Relaxed structures from a DFT study of interstitial W at the 1/2⟨111⟩ edge dislocation in W (Im-3m)

They can include metastable forms and reference structures, such as a clean host or a free molecule. Learned potentials proposed many of the starting structures, and made any amorphous part.

The defect in the dipole's cell (W610), relaxed in PBEsol with the first 428 atoms held:
610
Lattice="39.8148 0 0 0.4843 31.2347 -2.5757 0 0 7.7272" pbc="T T T"
W 19.298 15.622 -1.289
W 0.711 15.689 -1.291
W 3.355 15.82 -1.294
W 16.659 15.759 -1.286
W 6.01 15.929 -1.294
W 14.012 15.882 -1.284
W 8.679 15.984 -1.291
W 11.351 15.967 -1.287
W 0.592 20.234 -1.29
W 3.272 20.339 -1.292
W 16.762 20.297 -1.286
W 5.967 20.417 -1.292
W 11.377 20.444 -1.288
W 14.076 20.389 -1.286
W 8.672 20.455 -1.29
W 0.388 24.712 -1.285
W 3.152 24.807 -1.289
W 16.925 24.777 -1.291
W 5.909 24.88 -1.291
W 8.663 24.918 -1.29
W 11.415 24.911 -1.289
W 14.168 24.861 -1.289
W 40.011 29.091 -1.287
W 3.028 29.21 -1.289
W 17.08 29.177 -1.29
W 5.849 29.31 -1.29
W 14.257 29.289 -1.29
W 8.653 29.368 -1.291
W 11.45 29.361 -1.29
W 5.374 9.097 -0.057
W 7.901 9.272 -0.063
W 0.574 0.068 -0.001
W 17.627 0.074 -0.002
W 3.426 0.197 -0.001
W 14.772 0.211 -0.003
W 6.273 0.311 -0.003
W 11.928 0.324 0
W 9.102 0.365 -0.002
W 26.237 4.12 -0.001
W 29.012 4.095 0
W 31.789 4.123 0.001
W 23.455 4.192 0
W 34.573 4.195 0
W 20.657 4.295 0.002
W 37.372 4.295 -0.003
W 0.37 4.408 -0.006
W 17.84 4.415 0.005
W 3.21 4.536 -0.01
W 14.991 4.553 0.006
W 6.105 4.687 -0.01
W 12.079 4.715 -0.001
W 9.093 4.819 0
W 23.569 8.638 -0.002
W 26.292 8.576 -0.002
W 29.019 8.553 -0.001
W 31.748 8.574 0.001
W 34.474 8.634 0.002
W 20.855 8.729 0.001
W 37.193 8.722 -0.002
W 18.154 8.838 0.008
W 39.901 8.827 -0.008
W 2.76 8.949 -0.023
W 15.489 8.968 0.026
W 10.375 9.293 0.041
W 29.024 13.022 -0.001
W 31.713 13.048 0.002
W 23.664 13.137 -0.005
W 26.338 13.055 -0.004
W 34.39 13.124 0.003
W 37.052 13.234 0.002
W 21.007 13.252 -0.003
W 18.364 13.384 -0.001
W 39.701 13.363 0
W 2.523 13.502 -0.004
W 15.731 13.528 0.002
W 5.157 13.643 -0.005
W 7.801 13.742 -0.004
W 13.098 13.666 0.002
W 10.452 13.753 0
W 18.472 17.949 0.001
W 39.592 17.923 -0.003
W 2.43 18.047 -0.005
W 5.097 18.148 -0.005
W 15.82 18.071 0.002
W 7.779 18.21 -0.003
W 10.468 18.217 0
W 13.151 18.166 0.002
W 2.308 22.552 -0.002
W 5.031 22.632 -0.004
W 15.933 22.578 -0.001
W 7.758 22.681 -0.003
W 10.486 22.687 -0.001
W 13.212 22.651 0
W 2.158 26.983 0
W 16.072 27.02 -0.002
W 4.952 27.076 -0.002
W 7.733 27.134 -0.003
W 10.508 27.145 -0.002
W 13.285 27.104 -0.001
W 38.972 31.217 -0.001
W 12.895 9.13 0.063
W 7.845 6.914 1.249
W 36.509 2.071 1.286
W 19.623 2.152 1.289
W 39.346 2.193 1.285
W 2.385 2.325 1.284
W 16.77 2.29 1.288
W 13.895 2.44 1.286
W 5.261 2.468 1.286
W 8.141 2.579 1.282
W 11.014 2.568 1.288
W 28.098 6.325 1.287
W 30.85 6.332 1.288
W 22.591 6.436 1.289
W 25.346 6.362 1.287
W 33.605 6.383 1.288
W 19.829 6.534 1.292
W 36.365 6.465 1.286
W 17.058 6.646 1.3
W 39.13 6.564 1.281
W 2.091 6.674 1.271
W 4.908 6.789 1.259
W 14.248 6.765 1.31
W 11.331 6.902 1.325
W 25.418 10.831 1.284
W 28.12 10.79 1.286
W 30.826 10.796 1.288
W 33.528 10.847 1.29
W 22.728 10.913 1.284
W 36.219 10.936 1.29
W 20.054 11.022 1.287
W 38.894 11.047 1.287
W 17.401 11.149 1.293
W 1.731 11.175 1.279
W 4.355 11.326 1.27
W 14.775 11.3 1.302
W 6.958 11.479 1.267
W 9.565 11.543 1.288
W 12.173 11.461 1.306
W 36.124 15.464 1.291
W 20.178 15.576 1.285
W 38.766 15.598 1.287
W 1.592 15.734 1.284
W 17.539 15.714 1.289
W 14.896 15.844 1.292
W 4.239 15.86 1.281
W 12.24 15.945 1.29
W 6.899 15.955 1.283
W 9.57 15.986 1.287
W 1.483 20.271 1.284
W 17.653 20.261 1.288
W 4.169 20.369 1.283
W 6.868 20.435 1.285
W 12.278 20.431 1.289
W 14.973 20.361 1.29
W 9.574 20.457 1.287
W 1.309 24.746 1.289
W 4.072 24.835 1.286
W 15.086 24.836 1.286
W 6.828 24.898 1.285
W 9.58 24.921 1.286
W 12.332 24.899 1.287
W 1.141 29.131 1.288
W 18.025 29.135 1.285
W 3.97 29.246 1.286
W 6.786 29.336 1.285
W 12.383 29.343 1.285
W 15.196 29.255 1.286
W 9.586 29.374 1.285
W 3.644 8.994 2.544
W 6.228 9.16 2.504
W 8.746 9.3 2.54
W 18.579 0.028 2.575
W 1.525 0.112 2.575
W 4.377 0.238 2.574
W 15.724 0.166 2.573
W 7.218 0.338 2.571
W 12.874 0.291 2.574
W 10.042 0.362 2.574
W 27.163 4.106 2.575
W 29.937 4.099 2.576
W 32.716 4.143 2.576
W 24.384 4.164 2.575
W 35.505 4.226 2.575
W 21.591 4.258 2.577
W 38.308 4.331 2.572
W 1.313 4.449 2.568
W 18.781 4.373 2.579
W 15.946 4.505 2.583
W 4.167 4.583 2.566
W 7.089 4.737 2.574
W 13.058 4.661 2.581
W 10.076 4.81 2.566
W 24.476 8.614 2.573
W 27.2 8.563 2.574
W 29.928 8.555 2.576
W 32.656 8.59 2.577
W 21.758 8.696 2.575
W 35.381 8.661 2.577
W 19.052 8.8 2.581
W 38.098 8.755 2.572
W 0.982 8.865 2.564
W 16.375 8.921 2.593
W 13.754 9.07 2.625
W 11.222 9.255 2.642
W 27.232 13.038 2.573
W 29.921 13.024 2.576
W 24.554 13.105 2.571
W 32.607 13.068 2.578
W 21.891 13.211 2.572
W 35.28 13.158 2.579
W 19.244 13.339 2.574
W 37.936 13.276 2.577
W 0.766 13.408 2.574
W 16.608 13.479 2.577
W 3.401 13.55 2.571
W 13.976 13.623 2.578
W 6.037 13.683 2.571
W 11.336 13.732 2.577
W 8.685 13.758 2.573
W 37.831 17.834 2.575
W 19.353 17.905 2.576
W 0.66 17.966 2.572
W 16.705 18.033 2.577
W 3.317 18.084 2.57
W 14.043 18.138 2.578
W 5.99 18.174 2.571
W 8.675 18.219 2.573
W 11.364 18.205 2.576
W 0.498 22.487 2.577
W 16.838 22.548 2.574
W 3.215 22.581 2.572
W 14.12 22.63 2.576
W 5.939 22.653 2.572
W 8.667 22.688 2.573
W 11.395 22.68 2.575
W 40.102 26.911 2.577
W 3.09 27.016 2.574
W 17.005 26.986 2.572
W 5.88 27.1 2.573
W 8.658 27.144 2.573
W 11.433 27.137 2.574
W 14.212 27.08 2.574
W 20.015 31.216 2.575
W 3.022 6.712 3.841
W 5.87 6.835 3.829
W 5.223 11.382 3.842
W 7.826 11.514 3.846
W 34.625 1.996 3.863
W 20.57 2.109 3.864
W 37.454 2.111 3.861
W 0.48 2.236 3.86
W 17.724 2.243 3.864
W 3.342 2.372 3.86
W 14.856 2.39 3.862
W 6.223 2.512 3.862
W 11.973 2.532 3.86
W 9.099 2.584 3.859
W 26.263 6.345 3.862
W 29.015 6.322 3.863
W 31.768 6.345 3.864
W 23.51 6.408 3.863
W 34.524 6.407 3.863
W 20.75 6.499 3.866
W 37.286 6.497 3.86
W 0.238 6.599 3.854
W 17.984 6.607 3.872
W 15.193 6.724 3.884
W 8.96 6.919 3.85
W 12.319 6.864 3.899
W 26.318 10.813 3.861
W 29.022 10.786 3.862
W 31.728 10.808 3.864
W 23.624 10.882 3.859
W 34.427 10.874 3.866
W 20.943 10.983 3.861
W 37.113 10.971 3.865
W 18.283 11.105 3.866
W 39.78 11.088 3.86
W 2.609 11.222 3.852
W 15.648 11.246 3.874
W 13.041 11.413 3.883
W 10.437 11.53 3.874
W 21.058 15.53 3.86
W 37.005 15.508 3.865
W 39.646 15.643 3.862
W 18.419 15.668 3.863
W 2.473 15.778 3.858
W 15.778 15.802 3.867
W 5.124 15.897 3.857
W 13.127 15.916 3.867
W 7.788 15.974 3.86
W 10.46 15.981 3.864
W 39.518 20.195 3.863
W 2.377 20.306 3.859
W 15.868 20.331 3.865
W 5.068 20.395 3.859
W 7.77 20.447 3.861
W 13.178 20.412 3.865
W 10.476 20.453 3.863
W 2.231 24.778 3.863
W 16.005 24.808 3.861
W 4.99 24.859 3.861
W 7.746 24.911 3.861
W 10.498 24.919 3.862
W 13.25 24.882 3.862
W 39.063 29.049 3.864
W 2.086 29.171 3.863
W 16.137 29.217 3.861
W 4.91 29.28 3.861
W 13.319 29.319 3.861
W 7.72 29.356 3.861
W 10.518 29.371 3.861
W 16.676 0.12 5.149
W 5.325 0.277 5.149
W 13.822 0.253 5.149
W 8.161 0.356 5.148
W 36.438 4.259 5.149
W 39.246 4.369 5.146
W 2.259 4.491 5.142
W 5.133 4.634 5.141
W 11.078 4.768 5.137
W 25.384 8.593 5.149
W 39.001 8.79 5.146
W 1.873 8.905 5.135
W 4.513 9.043 5.108
W 7.064 9.223 5.073
W 28.128 13.027 5.149
W 25.445 13.078 5.147
W 22.777 13.173 5.147
W 20.125 13.295 5.148
W 1.645 13.455 5.149
W 4.278 13.598 5.146
W 6.918 13.717 5.147
W 38.711 17.879 5.149
W 1.544 18.008 5.147
W 4.206 18.118 5.146
W 6.884 18.195 5.147
W 17.742 22.515 5.148
W 4.122 22.608 5.147
W 6.848 22.669 5.148
W 17.939 26.949 5.147
W 6.806 27.119 5.148
W 9.583 27.148 5.149
W 15.141 27.052 5.149
W 39.438 0.025 5.15
W 2.475 0.155 5.151
W 10.984 0.347 5.151
W 25.311 4.14 5.151
W 28.088 4.098 5.151
W 30.863 4.108 5.152
W 22.524 4.224 5.152
W 33.644 4.167 5.151
W 19.72 4.334 5.154
W 16.896 4.459 5.158
W 14.028 4.606 5.156
W 8.095 4.783 5.159
W 28.11 8.556 5.15
W 30.838 8.562 5.152
W 33.565 8.611 5.153
W 22.663 8.666 5.15
W 36.287 8.69 5.151
W 19.952 8.763 5.154
W 17.263 8.878 5.163
W 14.616 9.017 5.187
W 12.057 9.2 5.225
W 9.556 9.3 5.156
W 30.817 13.033 5.152
W 33.499 13.094 5.154
W 36.167 13.195 5.154
W 38.819 13.319 5.152
W 17.486 13.431 5.151
W 14.854 13.577 5.154
W 12.218 13.703 5.154
W 9.568 13.762 5.15
W 17.589 17.992 5.153
W 14.932 18.106 5.154
W 9.572 18.221 5.15
W 12.259 18.189 5.153
W 1.403 22.52 5.151
W 15.027 22.606 5.151
W 9.577 22.69 5.15
W 12.304 22.668 5.151
W 1.223 26.947 5.152
W 4.022 27.047 5.15
W 12.358 27.123 5.15
W 38.021 31.173 5.15
W 35.567 2.032 6.438
W 21.515 2.067 6.44
W 18.675 2.197 6.44
W 38.399 2.151 6.436
W 1.431 2.28 6.436
W 15.814 2.339 6.439
W 4.301 2.42 6.437
W 12.933 2.49 6.436
W 7.182 2.55 6.436
W 10.057 2.582 6.439
W 27.181 6.332 6.438
W 29.933 6.325 6.439
W 24.428 6.383 6.439
W 32.686 6.362 6.44
W 35.444 6.435 6.438
W 21.671 6.467 6.441
W 38.208 6.53 6.435
W 1.163 6.636 6.426
W 18.907 6.569 6.446
W 3.961 6.749 6.413
W 6.849 6.882 6.393
W 27.219 10.799 6.437
W 29.924 10.788 6.439
W 32.629 10.825 6.441
W 21.835 10.947 6.436
W 24.52 10.855 6.435
W 35.324 10.903 6.442
W 38.005 11.008 6.439
W 0.849 11.131 6.433
W 19.167 11.063 6.44
W 16.523 11.196 6.447
W 3.483 11.273 6.424
W 6.089 11.435 6.417
W 8.694 11.537 6.429
W 21.938 15.485 6.435
W 37.886 15.553 6.44
W 16.128 6.685 6.456
W 13.293 6.811 6.466
W 10.273 6.922 6.451
W 13.906 11.357 6.457
W 11.304 11.501 6.455
W 28.932 24.318 -1.382
W 27.273 19.74 -1.292
W 29.893 19.716 -1.291
W 32.507 19.81 -1.289
W 24.661 19.866 -1.29
W 22.045 20.027 -1.289
W 35.121 19.961 -1.29
W 37.754 20.102 -1.29
W 19.415 20.172 -1.287
W 25.193 24.404 -1.34
W 31.945 24.364 -1.298
W 34.734 24.49 -1.283
W 22.408 24.551 -1.302
W 37.472 24.604 -1.283
W 19.66 24.674 -1.292
W 28.548 28.653 -1.287
W 31.448 28.715 -1.295
W 25.649 28.75 -1.285
W 22.77 28.909 -1.284
W 34.334 28.851 -1.29
W 37.185 28.975 -1.286
W 19.913 29.054 -1.289
W 26.375 17.536 -0.003
W 29.026 17.487 0
W 31.675 17.532 0
W 34.316 17.644 0.001
W 23.735 17.653 0
W 21.104 17.801 0.001
W 36.951 17.782 -0.001
W 29.013 21.921 -0.005
W 26.482 22.047 -0.023
W 31.561 21.996 0.003
W 23.905 22.19 -0.019
W 34.13 22.177 0.006
W 21.285 22.348 -0.006
W 36.756 22.322 0.003
W 39.426 22.444 0.001
W 18.622 22.476 -0.002
W 27.49 26.483 -0.018
W 30.599 26.496 -0.03
W 24.518 26.636 -0.009
W 33.557 26.644 -0.004
W 21.668 26.794 -0.008
W 36.385 26.767 0.004
W 18.862 26.917 -0.004
W 39.182 26.878 0.002
W 27.612 30.883 0.001
W 30.441 30.889 0.001
W 24.775 30.983 0.003
W 33.283 30.979 -0.004
W 21.921 31.125 0.003
W 36.131 31.099 -0.002
W 25.279 1.921 1.289
W 28.077 1.87 1.289
W 30.875 1.89 1.288
W 22.46 2.027 1.29
W 33.687 1.969 1.288
W 25.469 15.322 1.284
W 28.136 15.264 1.286
W 30.807 15.273 1.289
W 33.471 15.347 1.29
W 22.817 15.434 1.283
W 28.144 19.713 1.283
W 30.763 19.745 1.301
W 25.529 19.816 1.275
W 33.377 19.862 1.293
W 22.92 19.974 1.286
W 35.997 20.01 1.288
W 20.295 20.126 1.289
W 38.638 20.146 1.287
W 28.186 24.198 1.284
W 30.597 24.168 1.257
W 25.746 24.28 1.291
W 33.068 24.376 1.307
W 23.221 24.494 1.283
W 35.687 24.524 1.3
W 20.551 24.635 1.282
W 38.392 24.64 1.292
W 17.828 24.746 1.286
W 29.519 28.648 1.284
W 26.617 28.69 1.293
W 32.41 28.75 1.279
W 23.731 28.85 1.292
W 35.289 28.892 1.287
W 20.863 29.007 1.288
W 38.129 29.015 1.289
W 27.254 17.508 2.572
W 29.907 17.495 2.575
W 24.612 17.607 2.574
W 32.555 17.567 2.576
W 35.194 17.69 2.576
W 21.981 17.75 2.575
W 27.301 21.94 2.57
W 29.827 21.976 2.593
W 24.755 22.117 2.579
W 32.387 22.09 2.608
W 34.991 22.233 2.59
W 22.158 22.295 2.574
W 19.514 22.435 2.574
W 37.638 22.366 2.581
W 28.545 26.471 2.602
W 31.627 26.541 2.582
W 25.491 26.584 2.606
W 22.608 26.747 2.58
W 34.505 26.689 2.591
W 37.317 26.803 2.582
W 19.796 26.878 2.574
W 25.725 30.944 2.576
W 28.558 30.874 2.575
W 31.389 30.913 2.571
W 34.231 31.016 2.572
W 22.873 31.077 2.579
W 37.081 31.139 2.573
W 26.213 1.897 3.865
W 29.009 1.869 3.863
W 31.811 1.912 3.862
W 23.402 1.988 3.865
W 26.357 15.296 3.861
W 29.026 15.258 3.862
W 31.696 15.291 3.864
W 23.699 15.392 3.86
W 34.356 15.382 3.865
W 29.016 19.711 3.865
W 26.398 19.764 3.863
W 31.632 19.779 3.865
W 23.789 19.913 3.863
W 34.246 19.917 3.866
W 21.17 20.077 3.867
W 36.873 20.058 3.864
W 18.53 20.215 3.866
W 27.148 24.304 3.916
W 30.956 24.338 3.942
W 24.248 24.456 3.876
W 33.803 24.453 3.896
W 21.486 24.594 3.863
W 36.56 24.566 3.874
W 18.747 24.712 3.861
W 39.3 24.676 3.869
W 27.592 28.671 3.868
W 30.497 28.689 3.857
W 24.697 28.798 3.874
W 33.378 28.804 3.858
W 36.238 28.936 3.864
W 21.816 28.961 3.866
W 18.967 29.097 3.862
W 28.14 17.496 5.15
W 33.435 17.604 5.15
W 28.159 21.99 5.14
W 25.633 22.072 5.133
W 23.052 22.254 5.147
W 29.609 26.483 5.109
W 23.571 26.697 5.149
W 20.734 26.834 5.149
W 32.336 30.946 5.15
W 35.182 31.058 5.148
W 30.791 17.509 5.151
W 25.493 17.567 5.151
W 22.858 17.703 5.151
W 36.072 17.737 5.151
W 20.226 17.85 5.152
W 30.667 21.993 5.18
W 33.23 22.149 5.163
W 35.859 22.286 5.157
W 20.409 22.397 5.15
W 38.526 22.407 5.154
W 26.524 26.503 5.177
W 32.583 26.602 5.161
W 35.444 26.726 5.159
W 38.246 26.839 5.156
W 26.667 30.913 5.152
W 29.5 30.879 5.153
W 23.823 31.032 5.154
W 20.967 31.172 5.153
W 27.146 1.878 6.439
W 29.941 1.875 6.439
W 32.748 1.939 6.438
W 24.34 1.953 6.44
W 27.246 15.275 6.438
W 29.917 15.262 6.438
W 32.584 15.317 6.441
W 24.584 15.355 6.436
W 35.24 15.421 6.441

The defect in the perfect supercell (W217), relaxed in PBEsol with the first 37 atoms held:
217
Lattice="21.8559 0 0 10.9279 20.0759 3.8636 0 0 7.7272" pbc="T T T"
W 16.392 0 0
W 19.124 0 0
W 17.303 0 2.576
W 17.303 4.461 2.576
W 17.303 8.923 2.576
W 17.303 13.384 2.576
W 16.392 2.231 3.864
W 16.392 11.153 3.864
W 13.66 15.615 3.864
W 16.392 15.615 3.864
W 19.124 15.615 3.864
W 15.481 0 5.152
W 18.213 0 5.152
W 15.481 13.384 5.152
W 18.213 13.384 5.152
W 10.017 17.845 5.152
W 23.677 17.845 5.152
W 26.409 17.845 5.152
W 29.141 17.845 5.152
W 17.303 2.231 6.439
W 17.303 11.153 6.439
W 14.571 15.615 6.439
W 17.303 15.615 6.439
W 20.035 15.615 6.439
W 16.392 13.384 7.727
W 19.124 13.384 7.727
W 10.928 17.845 7.727
W 24.588 17.845 7.727
W 27.32 17.845 7.727
W 30.052 17.845 7.727
W 12.749 15.615 9.015
W 15.481 15.615 9.015
W 18.213 15.615 9.015
W 20.945 15.615 9.015
W 25.499 17.845 10.303
W 28.231 17.845 10.303
W 30.963 17.845 10.303
W 1.804 2.212 1.267
W 4.535 2.194 1.26
W 7.294 2.179 1.303
W 10.04 2.207 1.32
W 12.764 2.218 1.305
W 15.488 2.224 1.294
W 18.209 2.225 1.286
W 20.933 2.22 1.278
W 12.786 6.693 1.316
W 15.496 6.692 1.3
W 10.082 6.691 1.367
W 7.447 6.701 1.888
W 3.614 4.434 2.499
W 22.741 4.449 2.543
W 22.739 8.936 2.542
W 25.467 8.948 2.505
W 6.376 4.317 2.568
W 9.137 4.437 2.646
W 11.865 4.449 2.609
W 14.586 4.456 2.588
W 20.019 4.455 2.564
W 11.863 8.935 2.608
W 14.585 8.928 2.587
W 20.019 8.929 2.563
W 6.373 9.067 2.583
W 9.114 13.4 2.584
W 11.847 13.395 2.586
W 14.577 13.39 2.58
W 9.135 8.95 2.652
W 5.299 6.683 3.262
W 2.709 2.207 3.835
W 5.453 2.182 3.849
W 21.84 2.219 3.846
W 21.819 6.691 3.835
W 24.522 6.694 3.784
W 21.84 11.167 3.846
W 24.565 11.177 3.831
W 27.311 11.205 3.849
W 8.213 2.196 3.894
W 10.945 2.212 3.883
W 13.672 2.22 3.873
W 19.116 2.224 3.857
W 11.002 6.692 3.898
W 13.693 6.692 3.88
W 16.399 6.692 3.869
W 19.109 6.692 3.851
W 8.213 11.191 3.891
W 10.945 11.172 3.884
W 13.671 11.164 3.873
W 19.116 11.16 3.857
W 10.932 15.62 3.867
W 21.855 15.617 3.862
W 24.586 15.621 3.861
W 27.319 15.626 3.862
W 30.054 15.623 3.865
W 16.39 20.058 3.86
W 19.13 20.059 3.87
W 21.865 20.063 3.873
W 24.595 20.07 3.871
W 8.274 6.695 4.185
W 4.484 4.386 5.082
W 23.625 4.438 5.107
W 18.207 4.455 5.147
W 20.916 4.452 5.133
W 18.207 8.928 5.146
W 20.916 8.934 5.132
W 23.622 8.947 5.108
W 26.335 9.006 5.084
W 20.938 13.391 5.144
W 23.668 13.398 5.141
W 26.403 13.401 5.145
W 12.746 17.84 5.149
W 7.296 4.411 5.214
W 10.074 4.418 5.196
W 12.785 4.446 5.171
W 15.494 4.455 5.157
W 12.783 8.937 5.17
W 15.493 8.93 5.157
W 7.299 8.979 5.223
W 10.074 8.969 5.198
W 10.026 13.401 5.16
W 12.757 13.391 5.159
W 29.143 13.402 5.155
W 15.48 17.837 5.15
W 18.214 17.835 5.153
W 20.947 17.84 5.154
W 5.69 6.709 5.549
W 3.62 2.197 6.417
W 6.375 2.199 6.438
W 14.582 2.223 6.448
W 20.024 2.222 6.431
W 22.745 2.213 6.417
W 17.302 6.692 6.439
W 19.993 6.692 6.424
W 22.647 6.692 6.409
W 25.188 6.692 6.385
W 6.374 11.186 6.441
W 14.58 11.162 6.447
W 20.023 11.161 6.43
W 22.746 11.173 6.418
W 25.475 11.187 6.417
W 9.108 15.624 6.441
W 11.841 15.618 6.442
W 22.764 15.619 6.434
W 25.496 15.623 6.436
W 28.23 15.624 6.439
W 11.83 20.066 6.43
W 14.563 20.06 6.431
W 17.302 20.053 6.44
W 20.041 20.06 6.448
W 22.776 20.064 6.45
W 25.504 20.07 6.444
W 30.956 20.07 6.435
W 9.13 2.197 6.462
W 11.859 2.212 6.461
W 9.417 6.692 6.493
W 11.958 6.692 6.47
W 14.611 6.692 6.454
W 9.129 11.187 6.461
W 11.86 11.171 6.462
W 7.06 6.676 7.329
W 2.674 4.415 7.681
W 5.45 4.406 7.655
W 13.689 4.45 7.747
W 21.821 4.447 7.708
W 16.398 4.456 7.732
W 19.111 4.454 7.722
W 13.688 8.932 7.746
W 16.398 8.929 7.732
W 19.11 8.93 7.721
W 21.819 8.938 7.708
W 5.452 8.973 7.665
W 24.531 8.966 7.683
W 8.201 13.4 7.732
W 10.936 13.397 7.736
W 13.667 13.391 7.735
W 21.848 13.393 7.719
W 24.579 13.401 7.717
W 27.318 13.401 7.723
W 13.657 17.838 7.725
W 16.391 17.835 7.726
W 19.126 17.838 7.729
W 21.859 17.841 7.731
W 8.269 4.378 7.795
W 10.983 4.438 7.771
W 10.98 8.946 7.771
W 8.264 8.998 7.796
W 4.475 6.689 8.693
W 18.206 6.692 9.009
W 20.912 6.692 8.999
W 23.603 6.692 8.98
W 7.295 11.203 9.03
W 10.039 11.177 9.043
W 12.764 11.165 9.032
W 15.488 11.16 9.021
W 18.209 11.159 9.013
W 20.932 11.165 9.005
W 23.66 11.173 8.995
W 26.391 11.188 8.984
W 10.02 15.622 9.017
W 23.674 15.62 9.011
W 26.407 15.622 9.013
W 29.142 15.625 9.016
W 12.741 20.063 9.006
W 15.475 20.06 9.01
W 18.215 20.06 9.019
W 20.954 20.059 9.025
W 23.685 20.068 9.023
W 31.866 20.069 9.007
W 20.029 13.391 10.299
W 22.757 13.396 10.292
W 25.491 13.401 10.294
W 28.23 13.408 10.302
W 11.836 17.842 10.3
W 14.569 17.836 10.301
W 17.302 17.836 10.303
W 20.036 17.838 10.305
W 22.769 17.842 10.308
W 13.651 20.059 11.582
W 32.776 20.069 11.583
